Relaxed point defects in SrHfAs2O8 (C2/m)

Each is one defect in a periodic cell, named by the atoms that it adds and removes. Nearby atoms may have rearranged, and its site needn't be the most stable one. Unless it was free, the lattice is the bulk crystal's, which may come from another functional.

N in place of one O atom (As16Hf8NO63Sr8, atomic moments summing to 0.7 μB), loosely relaxed in r2SCAN:
96
Lattice="0 -11.1651 0 -8.1991 -5.5825 -7.5039 8.6657 -5.5825 -7.6452" pbc="T T T"
As 1.511 -19.482 -13.119
As 1.517 -13.958 -13.065
N 0.672 -9.892 -13.096
O 0.698 -15.459 -13.032
O 0.405 -18.211 -12.776
O 0.416 -12.689 -12.724
O 2.601 -19.505 -11.825
O 2.596 -13.967 -11.773
O -1.613 -10.948 -11.801
O -1.625 -16.546 -11.743
Hf 0.344 -16.695 -11.366
Hf 4.569 -14.028 -11.393
Hf -3.874 -13.884 -11.31
Hf 0.314 -11.157 -11.323
O 2.312 -16.747 -10.966
O 2.299 -11.173 -10.999
O -1.912 -13.75 -10.907
O -1.9 -8.187 -10.939
O 4.476 -18.055 -10.014
O 0.225 -15.168 -9.956
O 4.472 -12.465 -10.025
O -3.945 -9.855 -9.959
O -3.965 -15.435 -9.935
O 0.214 -9.601 -9.941
O -4.211 -18.226 -9.663
O 0.054 -17.965 -9.722
As 3.395 -16.763 -9.677
O 4.221 -15.264 -9.722
O 0.024 -12.388 -9.654
As 3.384 -11.177 -9.705
O 4.2 -9.675 -9.744
As -5.044 -16.731 -9.608
As -0.837 -13.866 -9.614
O -4.22 -12.638 -9.649
As -5.037 -11.135 -9.616
As -0.824 -8.266 -9.644
O 2.763 -17.073 -8.167
O 6.976 -13.811 -8.199
O 2.751 -11.481 -8.193
O 6.978 -8.23 -8.228
O -5.681 -16.438 -8.096
O -1.475 -14.156 -8.108
O -5.666 -10.802 -8.109
O -1.466 -8.498 -8.127
Sr 0.229 -16.416 -7.579
Sr 4.433 -13.577 -7.613
Sr 0.245 -10.817 -7.568
Sr 4.437 -8.021 -7.609
Sr -4.015 -14.31 -7.53
Sr -3.995 -8.719 -7.536
O 6.129 -11.293 -7.051
O 6.085 -5.762 -7.076
O 1.911 -14.276 -7.025
O -6.471 -13.528 -6.955
O -2.294 -11.008 -6.991
O 1.925 -8.7 -7.013
O -2.313 -5.455 -6.987
O -6.523 -8.066 -6.933
As 5.472 -5.455 -5.561
O 4.64 -15.129 -5.496
As 1.281 -13.981 -5.511
O 0.456 -12.482 -5.46
As -2.928 -11.282 -5.479
As 5.499 -11.029 -5.534
O 4.646 -9.546 -5.467
As 1.288 -8.397 -5.503
O 0.457 -6.902 -5.463
As -2.942 -5.709 -5.47
O -3.776 -12.765 -5.414
O -3.8 -7.189 -5.398
O 4.435 -12.339 -5.217
O -3.992 -9.976 -5.152
O 0.204 -9.688 -5.179
O 4.419 -6.758 -5.199
O 0.204 -4.11 -5.179
O -4.003 -4.399 -5.148
O 2.366 -13.966 -4.223
O -1.848 -11.353 -4.188
O 2.358 -8.382 -4.204
O -1.851 -5.782 -4.189
Hf 4.332 -13.881 -3.825
Hf 0.115 -11.236 -3.796
Hf 0.113 -5.663 -3.799
Hf -4.112 -2.847 -3.763
O 2.082 -11.165 -3.401
O -2.134 -8.567 -3.353
O 2.079 -5.577 -3.4
O -2.143 -2.991 -3.384
O 0.01 -12.791 -2.423
O 0.011 -7.195 -2.394
O -0.203 -9.99 -2.135
As -1.05 -8.504 -2.065
O -0.207 -4.407 -2.15
As -1.061 -2.926 -2.099
Sr 0.013 -5.912 -0.016
Sr -0.039 -0.438 -0.034

N in place of one O atom (As16Hf8NO63Sr8, charge +2, atomic moments summing to 0.7 μB), loosely relaxed in r2SCAN:
96
Lattice="0 -11.1651 0 -8.1991 -5.5825 -7.5039 8.6657 -5.5825 -7.6452" pbc="T T T"
O 0.84 -15.566 -13.053
As 1.641 -19.756 -12.99
As 1.595 -14.038 -13.022
O 0.809 -10.092 -12.969
O 0.562 -18.465 -12.686
O 0.463 -12.79 -12.667
O -1.48 -16.737 -12.566
O 2.634 -13.999 -11.691
O -1.631 -11.099 -11.674
O 2.706 -8.727 -11.69
Hf 0.295 -16.821 -11.477
Hf -3.936 -13.865 -11.252
Hf 0.299 -11.254 -11.315
O -1.962 -8.29 -11.077
O 2.246 -16.935 -11.026
O -1.951 -14.098 -10.998
O 2.171 -11.342 -10.23
O 0.221 -15.304 -10.059
O -3.942 -17.868 -9.96
O 4.343 -15.446 -9.986
O 0.175 -9.633 -10.045
O 4.357 -18.201 -9.89
O -3.89 -12.333 -9.886
O -0.137 -17.985 -9.789
As 3.356 -16.823 -9.776
O 4.682 -9.812 -9.795
As -0.915 -8.345 -9.755
As -0.882 -14.044 -9.691
O -0.146 -12.503 -9.707
O -4.172 -9.524 -9.673
As -5.064 -16.609 -9.613
O -4.229 -15.118 -9.635
O 4.631 -12.679 -9.595
As -4.973 -11.034 -9.585
N 2.279 -11.207 -8.973
As 4.234 -11.178 -8.926
O 2.82 -16.774 -8.191
O -1.483 -14.359 -8.169
O 7.076 -13.715 -8.164
O -1.548 -8.659 -8.243
O 7.046 -8.085 -8.218
O -5.672 -16.923 -8.104
O -5.569 -11.307 -8.057
Sr 0.198 -16.463 -7.609
Sr 4.458 -14.504 -7.613
Sr -0.093 -10.794 -7.589
Sr 4.529 -7.948 -7.586
Sr -3.911 -13.603 -7.5
Sr -7.929 -11.695 -7.466
O 5.347 -10.921 -7.505
Sr -3.97 -7.95 -7.517
Sr -8.137 -5.993 -7.494
O 1.954 -14.127 -7.043
O -2.415 -11.414 -6.953
O 2.024 -8.574 -7.017
O 6.031 -5.457 -7.009
O -6.404 -13.843 -6.856
O -6.453 -8.1 -6.877
O -2.249 -5.945 -6.943
As 5.206 -11.123 -5.741
As 1.252 -13.882 -5.551
O 4.415 -12.594 -5.563
O 0.383 -12.409 -5.486
As 1.309 -8.325 -5.53
O 0.465 -6.833 -5.461
As -2.986 -11.135 -5.409
As -2.86 -5.582 -5.439
As 5.465 -5.52 -5.435
O -3.642 -4.062 -5.412
O 4.376 -9.733 -5.315
O -3.789 -9.627 -5.328
O 4.55 -6.945 -5.312
O 0.23 -9.63 -5.249
O 4.432 -4.19 -5.213
O 0.238 -4.067 -5.24
O -4.043 -12.453 -5.103
O -4.018 -6.803 -5.089
O 2.292 -13.812 -4.22
O -1.854 -11.172 -4.167
O 2.323 -8.259 -4.183
O -1.812 -5.621 -4.121
Hf 4.232 -13.843 -3.796
Hf 0.128 -11.155 -3.806
Hf 0.179 -5.577 -3.795
Hf -3.983 -2.836 -3.751
Hf -4.041 -8.324 -3.714
O 2.107 -10.995 -3.444
O 2.145 -5.444 -3.369
O -2.016 -2.795 -3.396
O -2.076 -8.431 -3.346
O 0.101 -12.678 -2.396
O 0.088 -7.114 -2.388
O -0.169 -9.91 -2.13
As -0.99 -8.411 -2.055
O -0.149 -4.324 -2.118
As -0.964 -2.823 -2.078

One O vacancy (As16Hf8O63Sr8), relaxed in r2SCAN:
95
Lattice="0 11.1651 0 8.1991 -5.5825 7.5039 0.4666 11.1651 -15.1491" pbc="T T T"
As 1.502 14.014 -13.06
As 1.502 19.481 -13.06
O 0.631 9.782 -13.032
O 0.631 12.548 -13.032
O 0.46 15.325 -12.737
O 0.46 18.171 -12.737
O 2.556 13.904 -11.761
O 2.556 19.591 -11.761
Hf 0.541 11.165 -11.444
Hf 4.536 8.55 -11.34
Hf 4.536 13.78 -11.34
O 2.458 11.165 -10.944
O 2.235 16.748 -10.91
O 4.389 15.356 -9.949
O 4.389 18.139 -9.949
As 3.439 16.748 -9.752
O 4.328 9.763 -9.71
O 4.328 12.567 -9.71
As 3.273 11.165 -9.397
O 7.017 8.042 -8.248
O 7.017 14.288 -8.248
O 2.955 16.748 -8.162
Sr 8.432 16.748 -7.767
Sr 4.538 8.013 -7.609
Sr 4.538 14.317 -7.609
Sr 0.481 5.583 -7.483
O 6.005 5.583 -7
O 2.006 8.13 -7.04
O 6.395 11.165 -7.03
O 2.006 14.2 -7.04
As 1.317 8.346 -5.552
As 5.569 11.165 -5.609
As 1.317 13.984 -5.552
O 0.405 9.788 -5.519
O 4.587 9.764 -5.48
O 0.405 12.542 -5.519
O 4.587 12.566 -5.48
As 5.516 5.583 -5.409
O 0.299 4.159 -5.261
O 0.299 7.006 -5.261
O 4.55 4.193 -5.244
O 4.55 6.972 -5.244
O 6.679 5.583 -4.218
O 2.357 8.428 -4.236
O 6.452 11.165 -4.169
O 2.357 13.903 -4.236
Hf 0.219 11.165 -3.927
Hf 4.337 8.487 -3.821
Hf 4.337 13.843 -3.821
Hf 8.427 11.165 -3.738
O 2.192 11.165 -3.473
O 6.326 2.756 -3.43
O 2.056 5.583 -3.429
O 6.326 8.409 -3.43
O 4.144 4.184 -2.373
O 8.432 4.17 -2.413
O 4.144 6.981 -2.373
O 8.432 6.995 -2.413
As 3.194 5.583 -2.206
O 4.074 9.765 -2.178
O 4.074 12.565 -2.178
As 7.38 2.859 -2.131
As 7.38 8.306 -2.131
O 8.243 9.776 -2.149
O 8.243 12.554 -2.149
As 3.094 11.165 -2.043
O 6.702 3.176 -0.65
O 6.702 7.989 -0.65
O 2.644 5.583 -0.643
O 2.274 11.165 -0.617
Sr 7.859 5.583 -0.172
Sr 4.173 3.096 -0.01
Sr 4.173 8.069 -0.01
Sr 0.23 5.583 0.093
O 6.121 0 0.5
O 5.541 5.583 0.53
O 1.679 3.141 0.594
O 1.679 8.024 0.594
As 5.319 0 1.937
O 4.342 -1.398 2.109
O 4.342 1.398 2.109
As 5.125 5.583 2.148
O 4.219 4.173 2.356
O 4.219 6.992 2.356
O 6.414 5.583 3.214
O 6.278 0 3.328
Hf 8.24 0 3.765
O 6.079 -2.75 4.115
O 6.079 2.75 4.115
O 8.192 4.158 5.067
O 8.192 7.007 5.067
O 8.056 -1.384 5.339
O 8.056 1.384 5.339
As 7.163 -2.838 5.39
As 7.163 2.838 5.39
